Relaxed surfaces of LaN2Ca2Na5 (P-3m1)

Miller indices refer to the conventional cell with roughly a = 3.7 Å, c = 25.0 Å. A slab's termination, or an adsorbate's site, needn't be the most stable one. Unless it was free, the lattice is the bulk crystal's, which may come from another functional.

A (0001) slab (2 Ca, 1 La, 2 N and 5 Na atoms), relaxed in r2SCAN+rVV10 with the first 5 atoms held:
10
Lattice="3.6819 0 0 -1.841 3.1886 0 0 0 36.934" pbc="T T F"
Na 0 0 13.979
Na 0 2.126 17.055
Na 0 0 20.138
Ca 0 2.126 23.577
N 1.841 1.063 24.805
Na 0 0 7.949
Na 1.841 1.063 10.945
La 0 0 26.325
N 0 2.126 27.92
Ca 1.841 1.063 29.084

A (0001) slab (2 Ca, 1 La, 2 N and 5 Na atoms), relaxed in r2SCAN+rVV10 with the first 6 atoms held:
10
Lattice="3.6819 0 0 -1.841 3.1886 0 0 0 37.2894" pbc="T T F"
Na 0 2.126 13.972
Na 0 0 17.055
Ca 0 2.126 20.494
N 1.841 1.063 21.722
La 0 0 23.262
N 0 2.126 24.803
Na 1.841 1.063 7.929
Na 0 0 10.947
Ca 1.841 1.063 26.028
Na 0 0 29.366
